Relaxed surfaces of Fe3C (P6322)

Miller indices refer to the conventional cell with roughly a = 4.7 Å, c = 4.3 Å. A slab's termination, or an adsorbate's site, needn't be the most stable one. Unless it was free, the lattice is the bulk crystal's, which may come from another functional.

A (10-11) slab with N added as an adsorbate (24 C, 72 Fe and 1 N atoms, net moment 174.1 μB), relaxed in r2SCAN with the first 62 atoms held:
97
Lattice="9.3269 0 0 0 11.829 0 0 0 22.9916" pbc="T T F"
Fe 1.034 10.5 5.941
Fe 5.697 10.5 5.941
Fe 0.714 0.943 6.625
Fe 5.377 0.943 6.625
Fe 2.921 6.721 6.747
Fe 7.585 6.721 6.747
C 2.436 1.731 6.855
C 7.1 1.731 6.855
C 4.657 7.535 6.903
C 9.321 7.535 6.903
Fe 3.93 9.262 6.869
Fe 8.594 9.262 6.869
Fe 1.626 3.448 6.984
Fe 6.29 3.448 6.984
Fe 3.156 0.008 7.213
Fe 7.819 0.008 7.213
C 2.321 10.09 7.298
C 6.985 10.09 7.298
C 4.614 4.188 7.382
C 9.277 4.188 7.382
Fe 0.704 5.905 7.451
Fe 5.368 5.905 7.451
Fe 1.509 8.383 7.725
Fe 6.173 8.383 7.725
Fe 3.906 2.495 7.764
Fe 8.569 2.495 7.764
Fe 3.116 4.925 8.264
Fe 7.779 4.925 8.264
Fe 0.818 10.906 8.263
Fe 5.481 10.906 8.263
Fe 1.562 1.586 8.774
Fe 6.226 1.586 8.774
Fe 3.828 7.518 8.851
Fe 8.491 7.518 8.851
Fe 3.177 9.892 9.148
Fe 7.841 9.892 9.148
Fe 0.833 3.994 9.263
Fe 5.497 3.994 9.263
Fe 4.003 0.698 9.599
Fe 8.667 0.698 9.599
Fe 1.65 6.594 9.636
Fe 6.314 6.594 9.636
C 2.41 4.85 10.039
C 7.073 4.85 10.039
C 0.066 10.751 9.989
C 4.729 10.751 9.989
Fe 3.308 3.157 10.246
Fe 7.971 3.157 10.246
Fe 0.996 9.071 10.246
Fe 5.66 9.071 10.246
C 2.41 1.464 10.453
C 7.073 1.464 10.453
C 0.066 7.391 10.503
C 4.729 7.391 10.503
Fe 4.003 5.616 10.892
Fe 8.667 5.616 10.892
Fe 1.65 11.549 10.856
Fe 6.314 11.549 10.856
Fe 0.833 2.32 11.229
Fe 5.497 2.32 11.229
Fe 3.177 8.251 11.343
Fe 7.841 8.251 11.343
Fe 8.474 10.606 11.639
Fe 6.26 4.712 11.744
Fe 1.591 4.793 11.749
Fe 3.803 10.646 11.654
Fe 5.634 7.092 12.102
Fe 3.103 1.43 12.224
Fe 0.907 7.293 12.216
Fe 7.748 1.383 12.256
Fe 6.155 9.658 12.634
Fe 3.958 3.836 12.694
Fe 1.536 9.867 12.727
Fe 8.649 3.909 12.765
Fe 0.564 0.427 13.039
Fe 5.273 0.343 13.096
C 4.622 2.14 13.084
C 9.269 2.175 13.095
C 6.968 8.008 13.14
Fe 3.315 6.399 13.318
Fe 7.883 6.328 13.373
Fe 6.307 2.846 13.525
Fe 1.642 2.916 13.503
C 2.546 4.613 13.609
C 7.136 4.58 13.649
Fe 8.649 8.778 13.626
C 9.229 10.576 13.563
Fe 7.453 11.29 13.779
Fe 5.443 5.296 13.941
Fe 0.932 5.504 13.932
Fe 4.072 9.747 13.899
Fe 2.693 11.67 13.855
N 0.135 7.173 14.203
C 5.631 10.699 14.215
Fe 1.819 8.053 14.282
Fe 5.467 7.665 14.352
C 3.657 7.996 14.49

A (10-11) slab (24 C and 72 Fe atoms, net moment 175.3 μB), relaxed in r2SCAN with the first 62 atoms held:
96
Lattice="9.3269 0 0 0 11.829 0 0 0 22.9916" pbc="T T F"
Fe 1.034 10.5 5.941
Fe 5.697 10.5 5.941
Fe 0.714 0.943 6.625
Fe 5.377 0.943 6.625
Fe 2.921 6.721 6.747
Fe 7.585 6.721 6.747
C 2.436 1.731 6.855
C 7.1 1.731 6.855
C 4.657 7.535 6.903
C 9.321 7.535 6.903
Fe 3.93 9.262 6.869
Fe 8.594 9.262 6.869
Fe 1.626 3.448 6.984
Fe 6.29 3.448 6.984
Fe 3.156 0.008 7.213
Fe 7.819 0.008 7.213
C 2.321 10.09 7.298
C 6.985 10.09 7.298
C 4.614 4.188 7.382
C 9.277 4.188 7.382
Fe 0.704 5.905 7.451
Fe 5.368 5.905 7.451
Fe 1.509 8.383 7.725
Fe 6.173 8.383 7.725
Fe 3.906 2.495 7.764
Fe 8.569 2.495 7.764
Fe 3.116 4.925 8.264
Fe 7.779 4.925 8.264
Fe 0.818 10.906 8.263
Fe 5.481 10.906 8.263
Fe 1.562 1.586 8.774
Fe 6.226 1.586 8.774
Fe 3.828 7.518 8.851
Fe 8.491 7.518 8.851
Fe 3.177 9.892 9.148
Fe 7.841 9.892 9.148
Fe 0.833 3.994 9.263
Fe 5.497 3.994 9.263
Fe 4.003 0.698 9.599
Fe 8.667 0.698 9.599
Fe 1.65 6.594 9.636
Fe 6.314 6.594 9.636
C 2.41 4.85 10.039
C 7.073 4.85 10.039
C 0.066 10.751 9.989
C 4.729 10.751 9.989
Fe 3.308 3.157 10.246
Fe 7.971 3.157 10.246
Fe 0.996 9.071 10.246
Fe 5.66 9.071 10.246
C 2.41 1.464 10.453
C 7.073 1.464 10.453
C 0.066 7.391 10.503
C 4.729 7.391 10.503
Fe 4.003 5.616 10.892
Fe 8.667 5.616 10.892
Fe 1.65 11.549 10.856
Fe 6.314 11.549 10.856
Fe 0.833 2.32 11.229
Fe 5.497 2.32 11.229
Fe 3.177 8.251 11.343
Fe 7.841 8.251 11.343
Fe 8.488 10.605 11.646
Fe 6.217 4.683 11.718
Fe 1.582 4.781 11.739
Fe 3.826 10.652 11.662
Fe 5.656 7.123 12.108
Fe 3.089 1.422 12.23
Fe 0.872 7.331 12.238
Fe 7.75 1.37 12.258
Fe 3.916 3.825 12.704
Fe 8.607 3.883 12.741
Fe 6.21 9.633 12.653
Fe 1.581 9.893 12.701
Fe 0.59 0.45 13.018
Fe 5.271 0.327 13.103
C 4.598 2.123 13.093
C 9.268 2.182 13.098
Fe 7.805 6.247 13.222
C 7.059 7.987 13.215
Fe 3.288 6.391 13.297
Fe 6.282 2.813 13.524
Fe 1.625 2.952 13.5
C 7.092 4.541 13.63
C 2.477 4.674 13.615
Fe 8.729 8.802 13.621
C 9.292 10.6 13.565
Fe 7.493 11.302 13.783
Fe 5.394 5.287 13.909
Fe 0.812 5.618 13.857
Fe 4.126 9.769 13.889
Fe 2.698 11.676 13.887
C 5.699 10.703 14.222
Fe 1.79 8.115 14.262
Fe 5.48 7.653 14.355
C 3.656 7.998 14.363
